Relaxed crystal structures

CeTeCl (Pnma), relaxed in r2SCAN+rVV10:
{"group": "Pnma", "cell": {"a": 7.911, "b": 4.468, "c": 9.347}, "sites": [["Ce", "4c", 0.238, 0.25, 0.1316], ["Te", "4c", 0.4626, 0.25, 0.8318], ["Cl", "4c", 0.3645, 0.25, 0.4408]]}

YTeCl (Pnma), relaxed in r2SCAN+rVV10:
{"group": "Pnma", "cell": {"a": 13.662, "b": 4.235, "c": 6.538}, "sites": [["Y", "4c", 0.1294, 0.25, 0.9932], ["Te", "4c", 0.9508, 0.25, 0.7334], ["Cl", "4c", 0.2895, 0.25, 0.2675]]}

LaTeI (Pnma), relaxed in r2SCAN+rVV10:
{"group": "Pnma", "cell": {"a": 8.509, "b": 5.028, "c": 9.844}, "sites": [["La", "4c", 0.2276, 0.25, 0.1138], ["Te", "4c", 0.352, 0.25, 0.4244], ["I", "4c", 0.4796, 0.25, 0.8401]]}

ThAsI (Pnma), relaxed in r2SCAN+rVV10:
{"group": "Pnma", "cell": {"a": 14.854, "b": 4.762, "c": 5.629}, "sites": [["Th", "4c", 0.0836, 0.25, 0.248], ["As", "4c", 0.0272, 0.25, 0.7443], ["I", "4c", 0.2836, 0.25, 0.5282]]}

BaPtI (Pnma), relaxed in r2SCAN+rVV10:
{"group": "Pnma", "cell": {"a": 8.465, "b": 4.752, "c": 10.182}, "sites": [["Ba", "4c", 0.2691, 0.25, 0.172], ["Pt", "4c", 0.4597, 0.25, 0.4811], ["I", "4c", 0.4257, 0.25, 0.8554]]}

BaCl2 (Pnma), relaxed in r2SCAN+rVV10:
{"group": "Pnma", "cell": {"a": 7.824, "b": 4.704, "c": 9.423}, "sites": [["Ba", "4c", 0.2514, 0.25, 0.1194], ["Cl", "4c", 0.3564, 0.25, 0.4314], ["Cl", "4c", 0.4695, 0.25, 0.8284]]}

RaCl2 (Pnma), relaxed in r2SCAN+rVV10:
{"group": "Pnma", "cell": {"a": 7.981, "b": 4.831, "c": 9.674}, "sites": [["Ra", "4c", 0.252, 0.25, 0.1198], ["Cl", "4c", 0.3561, 0.25, 0.4323], ["Cl", "4c", 0.4671, 0.25, 0.8264]]}

YTeBr (Pnma), relaxed in r2SCAN+rVV10:
{"group": "Pnma", "cell": {"a": 11.269, "b": 4.398, "c": 7.633}, "sites": [["Y", "4c", 0.1697, 0.25, 0.1226], ["Te", "4c", 0.3902, 0.25, 0.3607], ["Br", "4c", 0.3789, 0.25, 0.8762]]}

GdTeBr (Pnma), relaxed in r2SCAN+rVV10:
{"group": "Pnma", "cell": {"a": 11.335, "b": 4.444, "c": 7.669}, "sites": [["Gd", "4c", 0.1703, 0.25, 0.1214], ["Te", "4c", 0.391, 0.25, 0.3599], ["Br", "4c", 0.3783, 0.25, 0.8753]]}

YTeBr (Pnma), relaxed in r2SCAN+rVV10:
{"group": "Pnma", "cell": {"a": 14.589, "b": 4.391, "c": 5.861}, "sites": [["Y", "4c", 0.1068, 0.25, 0.2545], ["Te", "4c", 0.0381, 0.25, 0.7501], ["Br", "4c", 0.2799, 0.25, 0.5696]]}

CeTeBr (Pnma), relaxed in r2SCAN+rVV10:
{"group": "Pnma", "cell": {"a": 11.625, "b": 4.617, "c": 7.809}, "sites": [["Ce", "4c", 0.1676, 0.25, 0.1218], ["Te", "4c", 0.3913, 0.25, 0.359], ["Br", "4c", 0.3768, 0.25, 0.8742]]}
